Relaxed structures from a DFT study of CH3C(C)NC adsorbed on Ni(111)

They can include metastable forms and reference structures, such as a clean host or a free molecule. Learned potentials proposed many of the starting structures, and made any amorphous part.

A slab (C4H3NNi64, net moment 37.6 μB), relaxed in rev-vdW-DF2 with the first 32 atoms held:
72
Lattice="9.8909 0 0 -4.9455 8.5658 0 0 0 22.5" pbc="T T F"
Ni 0 0 6
Ni 2.473 0 6
Ni 4.946 0 6
Ni 7.418 0 6
Ni -1.236 2.141 6
Ni 1.236 2.141 6
Ni 3.709 2.141 6
Ni 6.182 2.141 6
Ni -2.473 4.283 6
Ni 0 4.283 6
Ni 2.473 4.283 6
Ni 4.946 4.283 6
Ni -3.709 6.424 6
Ni -1.236 6.424 6
Ni 1.236 6.424 6
Ni 3.709 6.424 6
Ni 0 1.428 8.019
Ni 2.473 1.428 8.019
Ni 4.946 1.428 8.019
Ni 7.418 1.428 8.019
Ni -1.236 3.569 8.019
Ni 1.236 3.569 8.019
Ni 3.709 3.569 8.019
Ni 6.182 3.569 8.019
Ni -2.473 5.71 8.019
Ni 0 5.71 8.019
Ni 2.473 5.71 8.019
Ni 4.946 5.71 8.019
Ni -3.709 7.852 8.019
Ni -1.236 7.852 8.019
Ni 1.236 7.852 8.019
Ni 3.709 7.852 8.019
Ni 3.716 0.71 10.019
Ni 6.187 0.723 10.045
Ni 8.663 0.712 10.034
Ni 7.421 2.846 10.049
Ni 2.472 2.856 10.01
Ni 4.959 2.858 10.006
Ni -1.233 4.986 10.031
Ni 1.234 4.994 10.022
Ni 6.188 4.993 10.033
Ni -2.468 7.138 10.027
Ni 0.005 7.138 10.026
Ni 2.479 7.133 10.033
Ni 4.952 7.135 10.033
Ni 1.247 0.728 10.052
Ni 0.013 2.846 10.054
Ni 3.714 4.984 10.055
Ni -1.224 2.129 12.041
Ni 3.726 2.121 12.024
Ni -2.44 4.29 12.035
Ni -0.017 4.295 12.032
Ni -3.698 6.429 12.029
Ni -1.23 6.423 12.027
Ni 1.244 6.427 12.026
Ni 3.718 6.437 12.031
Ni -2.464 8.533 12.022
Ni 0.015 8.531 12.02
Ni -4.935 8.564 12.038
Ni 2.489 8.558 12.034
Ni 2.44 4.306 12.062
Ni 4.985 4.314 12.081
Ni 1.236 2.132 12.181
Ni 6.22 2.117 12.155
C 4.98 2.849 13.278
C 2.458 2.872 13.334
N 3.002 3.043 14.499
C 4.367 3.089 14.531
H 6.16 3.502 15.617
C 5.086 3.38 15.8
H 4.683 4.292 16.266
H 4.939 2.554 16.515

A slab (C4H3NNi64, net moment 37.8 μB), relaxed in rev-vdW-DF2 with the first 32 atoms held:
72
Lattice="9.8909 0 0 -4.9455 8.5658 0 0 0 22.5" pbc="T T F"
Ni 0 0 6
Ni 2.473 0 6
Ni 4.946 0 6
Ni 7.418 0 6
Ni -1.236 2.141 6
Ni 1.236 2.141 6
Ni 3.709 2.141 6
Ni 6.182 2.141 6
Ni -2.473 4.283 6
Ni 0 4.283 6
Ni 2.473 4.283 6
Ni 4.946 4.283 6
Ni -3.709 6.424 6
Ni -1.236 6.424 6
Ni 1.236 6.424 6
Ni 3.709 6.424 6
Ni 0 1.428 8.019
Ni 2.473 1.428 8.019
Ni 4.946 1.428 8.019
Ni 7.418 1.428 8.019
Ni -1.236 3.569 8.019
Ni 1.236 3.569 8.019
Ni 3.709 3.569 8.019
Ni 6.182 3.569 8.019
Ni -2.473 5.71 8.019
Ni 0 5.71 8.019
Ni 2.473 5.71 8.019
Ni 4.946 5.71 8.019
Ni -3.709 7.852 8.019
Ni -1.236 7.852 8.019
Ni 1.236 7.852 8.019
Ni 3.709 7.852 8.019
Ni 1.243 0.686 9.992
Ni 6.189 0.711 10.037
Ni -0.014 2.863 9.994
Ni 2.5 2.863 9.992
Ni 3.72 4.992 10.024
Ni 6.195 4.989 10.033
Ni 0.006 7.133 10.037
Ni 2.478 7.135 10.036
Ni 4.954 7.131 10.024
Ni 3.712 0.712 10.057
Ni 8.667 0.727 10.053
Ni 4.949 2.841 10.056
Ni 7.427 2.849 10.052
Ni -1.227 4.992 10.052
Ni 1.231 4.979 10.053
Ni -2.459 7.141 10.055
Ni 1.274 2.12 11.892
Ni 6.199 2.129 12.043
Ni 2.517 4.312 12.012
Ni 4.961 4.274 12.032
Ni 7.408 4.288 12.037
Ni -3.694 6.415 12.032
Ni -1.217 6.415 12.042
Ni 1.251 6.411 12.036
Ni 3.725 6.415 12.029
Ni 0.046 8.539 12.042
Ni 4.942 8.513 12.012
Ni 2.491 8.56 12.036
Ni -1.209 2.138 12.153
Ni 3.735 2.132 12.162
Ni 0.016 4.26 12.154
Ni -2.453 8.547 12.161
C 2.386 1.476 13.288
C 0.139 2.774 13.323
C 1.816 1.803 14.546
N 0.64 2.484 14.483
H 3.339 0.881 15.731
C 2.415 1.456 15.865
H 2.639 2.372 16.434
H 1.703 0.865 16.463

A slab (C4H3NNi64, net moment 37.5 μB), relaxed in rev-vdW-DF2 with the first 32 atoms held:
72
Lattice="9.8909 0 0 -4.9455 8.5658 0 0 0 22.5" pbc="T T F"
Ni 0 0 6
Ni 2.473 0 6
Ni 4.946 0 6
Ni 7.418 0 6
Ni -1.236 2.141 6
Ni 1.236 2.141 6
Ni 3.709 2.141 6
Ni 6.182 2.141 6
Ni -2.473 4.283 6
Ni 0 4.283 6
Ni 2.473 4.283 6
Ni 4.946 4.283 6
Ni -3.709 6.424 6
Ni -1.236 6.424 6
Ni 1.236 6.424 6
Ni 3.709 6.424 6
Ni 0 1.428 8.019
Ni 2.473 1.428 8.019
Ni 4.946 1.428 8.019
Ni 7.418 1.428 8.019
Ni -1.236 3.569 8.019
Ni 1.236 3.569 8.019
Ni 3.709 3.569 8.019
Ni 6.182 3.569 8.019
Ni -2.473 5.71 8.019
Ni 0 5.71 8.019
Ni 2.473 5.71 8.019
Ni 4.946 5.71 8.019
Ni -3.709 7.852 8.019
Ni -1.236 7.852 8.019
Ni 1.236 7.852 8.019
Ni 3.709 7.852 8.019
Ni 1.241 0.702 10.018
Ni 3.711 0.713 10.028
Ni 6.193 0.711 10.033
Ni 8.668 0.708 10.037
Ni -0.002 2.857 10.019
Ni 2.483 2.858 10.024
Ni 4.953 2.855 10.027
Ni 7.43 2.851 10.039
Ni -1.23 4.989 10.034
Ni 1.25 4.991 10.032
Ni 6.182 4.995 10.028
Ni -2.469 7.131 10.027
Ni 0.008 7.131 10.033
Ni 2.483 7.134 10.034
Ni 4.948 7.142 10.05
Ni 3.702 4.989 10.058
Ni 1.251 2.126 12.031
Ni 3.74 2.126 12.018
Ni 6.18 2.142 12.028
Ni -2.467 4.281 12.019
Ni 4.954 4.277 12.034
Ni -3.699 6.413 12.031
Ni -1.235 6.425 12.027
Ni 3.72 6.417 12.039
Ni 1.248 6.452 12.035
Ni -2.442 8.545 12.019
Ni 2.457 8.547 12.039
Ni 0.005 8.563 12.028
Ni 8.617 2.122 12.087
Ni 0.019 4.335 12.068
Ni 2.492 4.282 12.183
Ni 4.956 8.532 12.152
C 0.002 1.399 13.286
C 1.244 3.6 13.345
C 0.111 2.047 14.54
N 0.827 3.208 14.509
H 8.77 0.684 15.632
C -0.483 1.558 15.813
H -1.074 2.355 16.289
H 0.316 1.277 16.518

A slab (C4H3NNi64, net moment 37.4 μB), relaxed in rev-vdW-DF2 with the first 32 atoms held:
72
Lattice="9.8909 0 0 -4.9455 8.5658 0 0 0 22.5" pbc="T T F"
Ni 0 0 6
Ni 2.473 0 6
Ni 4.946 0 6
Ni 7.418 0 6
Ni -1.236 2.141 6
Ni 1.236 2.141 6
Ni 3.709 2.141 6
Ni 6.182 2.141 6
Ni -2.473 4.283 6
Ni 0 4.283 6
Ni 2.473 4.283 6
Ni 4.946 4.283 6
Ni -3.709 6.424 6
Ni -1.236 6.424 6
Ni 1.236 6.424 6
Ni 3.709 6.424 6
Ni 0 1.428 8.019
Ni 2.473 1.428 8.019
Ni 4.946 1.428 8.019
Ni 7.418 1.428 8.019
Ni -1.236 3.569 8.019
Ni 1.236 3.569 8.019
Ni 3.709 3.569 8.019
Ni 6.182 3.569 8.019
Ni -2.473 5.71 8.019
Ni 0 5.71 8.019
Ni 2.473 5.71 8.019
Ni 4.946 5.71 8.019
Ni -3.709 7.852 8.019
Ni -1.236 7.852 8.019
Ni 1.236 7.852 8.019
Ni 3.709 7.852 8.019
Ni 1.241 0.712 10.024
Ni 3.711 0.695 10.014
Ni 6.198 0.714 10.025
Ni 8.664 0.719 10.022
Ni 2.474 2.845 10.027
Ni 4.95 2.842 10.028
Ni -0.001 2.87 10.022
Ni 7.431 2.874 10.015
Ni 1.245 4.994 10.023
Ni -2.472 7.12 10.04
Ni 0.003 7.128 10.035
Ni 2.485 7.128 10.03
Ni 4.953 7.129 10.035
Ni -1.237 5.025 10.065
Ni 3.734 4.972 10.067
Ni 6.171 4.975 10.064
Ni -1.218 2.146 12.025
Ni 1.176 2.144 12.011
Ni 3.587 2.122 12.014
Ni 6.272 2.138 12.041
Ni -2.429 4.312 12.041
Ni -0.002 4.309 12.035
Ni 2.442 4.288 12.024
Ni 1.28 6.399 12.026
Ni 3.731 6.386 12.041
Ni 6.147 6.375 12.043
Ni 2.542 8.546 12.016
Ni 0.135 8.558 12.026
Ni 4.939 8.553 12.027
Ni -2.549 8.54 12.055
Ni 4.953 4.194 12.25
Ni -1.232 6.486 12.239
C 4.967 2.598 13.292
C -1.235 8.09 13.255
N 4.264 1.779 14.001
C 4.516 0.352 14.064
H 6.34 0.415 15.194
H 0.588 7.379 15.15
C 0.424 8.463 15.206
H 4.867 0.139 16.158

A slab (C4H3NNi64, net moment 37.3 μB), relaxed in rev-vdW-DF2 with the first 32 atoms held:
72
Lattice="9.8909 0 0 -4.9455 8.5658 0 0 0 22.5" pbc="T T F"
Ni 0 0 6
Ni 2.473 0 6
Ni 4.946 0 6
Ni 7.418 0 6
Ni -1.236 2.141 6
Ni 1.236 2.141 6
Ni 3.709 2.141 6
Ni 6.182 2.141 6
Ni -2.473 4.283 6
Ni 0 4.283 6
Ni 2.473 4.283 6
Ni 4.946 4.283 6
Ni -3.709 6.424 6
Ni -1.236 6.424 6
Ni 1.236 6.424 6
Ni 3.709 6.424 6
Ni 0 1.428 8.019
Ni 2.473 1.428 8.019
Ni 4.946 1.428 8.019
Ni 7.418 1.428 8.019
Ni -1.236 3.569 8.019
Ni 1.236 3.569 8.019
Ni 3.709 3.569 8.019
Ni 6.182 3.569 8.019
Ni -2.473 5.71 8.019
Ni 0 5.71 8.019
Ni 2.473 5.71 8.019
Ni 4.946 5.71 8.019
Ni -3.709 7.852 8.019
Ni -1.236 7.852 8.019
Ni 1.236 7.852 8.019
Ni 3.709 7.852 8.019
Ni 3.699 0.712 9.995
Ni 6.186 0.719 10.015
Ni 7.44 2.849 10.034
Ni 2.461 2.856 10.026
Ni 4.973 2.865 10.005
Ni -1.223 4.975 10.025
Ni 1.24 4.994 10.027
Ni 3.71 5.004 10.033
Ni 6.195 5.001 10.026
Ni -2.466 7.144 10.037
Ni 0.002 7.113 9.992
Ni 4.945 7.145 10.04
Ni 1.226 0.719 10.062
Ni 8.632 0.705 10.075
Ni 0.027 2.826 10.079
Ni 2.467 7.165 10.071
Ni -0.053 8.487 11.949
Ni 3.739 2.219 11.952
Ni -2.457 4.288 12.029
Ni 0.025 4.25 12.044
Ni 2.473 4.318 12.026
Ni 4.952 4.333 12.011
Ni -1.248 6.379 12.006
Ni 1.219 6.394 12.023
Ni 6.167 6.422 12.033
Ni 3.682 6.461 12.048
Ni -1.19 2.147 12.054
Ni 6.195 2.212 12.075
Ni -2.516 8.513 12.084
Ni 4.879 8.56 12.058
Ni 7.287 0.059 12.316
Ni 1.344 2.091 12.315
C 5.745 0.875 13.265
C 2.875 1.286 13.323
N 3.611 1.188 14.385
C 4.944 0.956 14.456
C 5.552 0.738 15.804
H 6.642 0.862 15.766
H 0.389 8.279 16.15
H 5.119 1.434 16.536
